Relaxed structures: I4/mmm In(110) on Pnma Pd3B(010)

12 cells of In(110) on 5 of Pd3B(010), with [3-31] along [101]; the film is strained by +1.5% and −1.2% in the plane and +0.0% along its normal. The learned potential PET-MAD placed the film on the substrate, for up to three pairs of terminations. DFT then relaxed up to 6 Å on each side of the interface, with the rest of the substrate held and the rest of the film rigid, and the same atoms of each slab alone.

The interface (B40In60Pd120), relaxed in r2SCAN+rVV10:
220
Lattice="4.8517 5.4737 0 -14.555 10.9473 0 0 0 38.4" pbc="T T F"
Pd 0.832 1.691 6.644
Pd -3.272 4.426 6.646
Pd 1.579 4.426 6.646
Pd -8.872 7.165 6.644
Pd -4.02 7.165 6.644
Pd 0.831 7.165 6.644
Pd -12.976 9.899 6.646
Pd -8.124 9.899 6.646
Pd -3.272 9.899 6.646
Pd -8.872 12.638 6.644
Pd -1.63 2.488 7.873
Pd -5.657 5.225 7.878
Pd -0.805 5.225 7.878
Pd 4.047 5.225 7.878
B -7.61 6.061 7.949
B -2.758 6.061 7.949
B 2.093 6.061 7.949
Pd -6.482 7.962 7.873
Pd -1.63 7.962 7.873
Pd -10.508 10.698 7.878
Pd -5.657 10.698 7.878
B -12.462 11.535 7.949
B -7.61 11.535 7.949
Pd -11.333 13.436 7.873
Pd -6.482 13.435 7.873
B 0.325 3.324 7.953
B -9.379 8.797 7.953
B -4.527 8.797 7.953
B 0.325 8.797 7.953
B -9.379 14.271 7.953
Pd 0.865 1.747 9.318
Pd -3.294 4.485 9.32
Pd 1.558 4.485 9.32
Pd -8.839 7.22 9.318
Pd -3.987 7.22 9.318
Pd 0.864 7.22 9.318
Pd -12.997 9.958 9.32
Pd -8.146 9.958 9.32
Pd -3.294 9.958 9.32
Pd -8.839 12.694 9.318
Pd -0.866 3.689 10.348
Pd -6.415 6.427 10.348
Pd -1.563 6.427 10.348
Pd 3.289 6.427 10.348
Pd -10.569 9.163 10.348
Pd -5.717 9.163 10.348
Pd -0.866 9.163 10.348
Pd -11.266 11.9 10.348
Pd -6.415 11.9 10.348
Pd -10.569 14.637 10.348
B -0.315 2.125 11.717
Pd -3.188 2.945 11.717
Pd 1.664 2.945 11.717
B -2.111 4.862 11.717
B 2.741 4.862 11.717
Pd -4.09 5.682 11.717
Pd 0.762 5.682 11.717
B -10.018 7.599 11.717
B -5.167 7.599 11.717
B -0.315 7.599 11.717
Pd -8.039 8.418 11.717
Pd -3.188 8.418 11.717
B -11.814 10.336 11.717
B -6.963 10.336 11.717
B -2.111 10.336 11.717
Pd -13.793 11.155 11.717
Pd -8.941 11.155 11.717
Pd -4.09 11.155 11.717
B -10.018 13.073 11.717
Pd -8.039 13.892 11.717
Pd -0.847 3.722 13.077
Pd -6.431 6.458 13.077
Pd -1.579 6.458 13.077
Pd 3.272 6.458 13.077
Pd -10.55 9.195 13.077
Pd -5.698 9.195 13.077
Pd -0.847 9.195 13.077
Pd -11.283 11.932 13.077
Pd -6.431 11.932 13.077
Pd -10.55 14.669 13.077
Pd 0.847 1.752 14.161
Pd -3.272 4.489 14.161
Pd 1.579 4.489 14.161
Pd -8.857 7.226 14.161
Pd -4.005 7.226 14.161
Pd 0.847 7.226 14.161
Pd -12.976 9.963 14.161
Pd -8.124 9.963 14.161
Pd -3.272 9.963 14.161
Pd -8.857 12.699 14.161
Pd -1.664 2.529 15.521
B 0.315 3.348 15.521
Pd -5.614 5.266 15.521
Pd -0.762 5.266 15.521
Pd 4.09 5.266 15.521
B -7.593 6.085 15.521
B -2.741 6.085 15.521
B 2.111 6.085 15.521
Pd -6.516 8.003 15.521
Pd -1.664 8.002 15.521
B -9.388 8.822 15.521
B -4.537 8.822 15.521
B 0.315 8.822 15.521
Pd -10.465 10.739 15.521
Pd -5.614 10.739 15.521
B -12.444 11.559 15.521
B -7.593 11.559 15.521
Pd -11.367 13.476 15.521
Pd -6.516 13.476 15.521
B -9.388 14.296 15.521
Pd 0.826 1.747 16.856
Pd -3.251 4.488 16.89
Pd 1.578 4.5 16.869
Pd -8.863 7.226 16.877
Pd -4.03 7.212 16.865
Pd 0.838 7.242 16.89
Pd -12.944 9.951 16.872
Pd -8.116 9.969 16.886
Pd -3.277 9.96 16.87
Pd -8.863 12.708 16.889
Pd -1.596 6.46 17.945
Pd -0.835 9.202 17.947
Pd -11.292 11.926 17.945
Pd -10.533 14.682 17.935
Pd -0.825 3.716 18.001
Pd -6.461 6.447 17.987
Pd 3.253 6.469 17.992
Pd -10.519 9.18 18.005
Pd -5.698 9.173 17.977
Pd -6.446 11.936 17.983
B -0.248 7.557 19.128
B -9.984 13.044 19.14
Pd 1.66 2.938 19.24
B -2.145 4.841 19.173
B 2.734 4.838 19.242
Pd -3.203 8.394 19.249
B -11.807 10.32 19.213
B -6.974 10.296 19.204
Pd -13.794 11.165 19.241
B -0.327 2.111 19.313
Pd 0.771 5.645 19.333
Pd -4.133 5.673 19.319
B -10.019 7.576 19.316
B -5.198 7.555 19.286
B -2.143 10.295 19.256
Pd -4.119 11.13 19.294
Pd -3.154 2.926 19.387
Pd -8.038 8.377 19.362
Pd -8.947 11.121 19.359
Pd -8.032 13.891 19.359
Pd -1.579 6.33 20.702
Pd -0.891 9.067 20.685
Pd -11.293 11.878 20.718
Pd -6.46 11.854 20.75
Pd -10.575 14.596 20.693
Pd -0.779 3.641 20.809
Pd 3.358 6.345 20.755
Pd -6.501 6.356 20.754
Pd -10.588 9.134 20.797
Pd -5.605 9.094 20.77
In -3.424 4.548 21.721
In 0.919 6.993 21.742
In -13.181 10.257 21.703
In -8.106 9.66 21.78
In -8.883 12.667 21.769
In 1.633 2.781 21.913
In -3.313 7.993 21.914
In -4.132 11.242 21.997
In -6.267 4.84 23.08
In -1.07 2.259 23.158
In 3.549 4.764 23.235
In -6.132 7.856 23.202
In -6.188 13.263 23.204
In -1.006 5.373 23.305
In -10.69 10.852 23.451
In -3.865 5.906 24.573
In -13.227 11.969 24.632
In -8.807 14.138 24.612
In -7.812 10.899 24.734
In -1.635 7.995 24.829
In -3.341 2.557 24.907
In -4.485 9.781 24.852
In 1.178 4.323 24.973
In -8.615 7.504 24.953
In 2.217 2.629 27.244
In -1.018 3.541 27.244
In -4.252 4.453 27.244
In 3.025 5.822 27.244
In -0.209 6.734 27.244
In -3.444 7.646 27.244
In -6.678 8.559 27.244
In -9.913 9.471 27.244
In -13.147 10.383 27.244
In -2.635 10.839 27.244
In -5.87 11.752 27.244
In -9.104 12.664 27.244
In 0.196 1.483 29.578
In -3.038 2.395 29.578
In 1.005 4.676 29.578
In -2.23 5.588 29.578
In -5.464 6.501 29.578
In -8.699 7.413 29.578
In -1.421 8.781 29.578
In -4.656 9.694 29.578
In -7.89 10.606 29.578
In -11.124 11.518 29.578
In -7.081 13.799 29.578
In -10.316 14.711 29.578
In 2.218 2.627 31.914
In -1.017 3.54 31.914
In -4.251 4.452 31.914
In 3.026 5.82 31.914
In -0.208 6.733 31.914
In -3.442 7.645 31.914
In -6.677 8.557 31.914
In -9.911 9.47 31.914
In -13.146 10.382 31.914
In -2.634 10.838 31.914
In -5.868 11.75 31.914
In -9.103 12.662 31.914

The strained slab of I4/mmm In(110) alone (In60), relaxed in r2SCAN+rVV10:
60
Lattice="4.8517 5.4737 0 -14.555 10.9473 0 0 0 22.4" pbc="T T F"
In -0.983 3.242 6.476
In -4.229 4.147 6.473
In 3.056 5.524 6.477
In -0.178 6.43 6.474
In -3.43 7.341 6.478
In -6.659 8.256 6.479
In -9.885 9.168 6.476
In -13.121 10.083 6.478
In -2.612 10.53 6.479
In -5.85 11.448 6.479
In -9.08 12.364 6.477
In -12.312 13.277 6.478
In 0.223 1.202 8.827
In 1.038 4.394 8.825
In -2.202 5.301 8.818
In -5.44 6.207 8.826
In -8.671 7.123 8.823
In 1.84 7.59 8.823
In -1.398 8.489 8.82
In -4.636 9.405 8.825
In -7.869 10.322 8.827
In -11.1 11.235 8.822
In -7.052 13.515 8.824
In -10.287 14.428 8.825
In -0.976 3.305 11.202
In -4.211 4.217 11.202
In 3.067 5.585 11.202
In -0.168 6.498 11.202
In -3.402 7.41 11.202
In -6.637 8.322 11.202
In -9.871 9.235 11.202
In -13.105 10.147 11.202
In -2.594 10.603 11.202
In -5.828 11.515 11.202
In -9.062 12.428 11.202
In -12.297 13.34 11.202
In 0.238 1.247 13.537
In 1.046 4.44 13.537
In -2.188 5.352 13.537
In -5.423 6.264 13.537
In -8.657 7.177 13.537
In 1.855 7.633 13.537
In -1.38 8.545 13.537
In -4.614 9.457 13.537
In -7.849 10.37 13.537
In -11.083 11.282 13.537
In -7.04 13.563 13.537
In -10.274 14.475 13.537
In -0.975 3.304 15.872
In -4.21 4.216 15.872
In 3.068 5.584 15.872
In -0.166 6.497 15.872
In -3.401 7.409 15.872
In -6.635 8.321 15.872
In -9.87 9.233 15.872
In -13.104 10.146 15.872
In -2.592 10.602 15.872
In -5.827 11.514 15.872
In -9.061 12.426 15.872
In -12.296 13.339 15.872
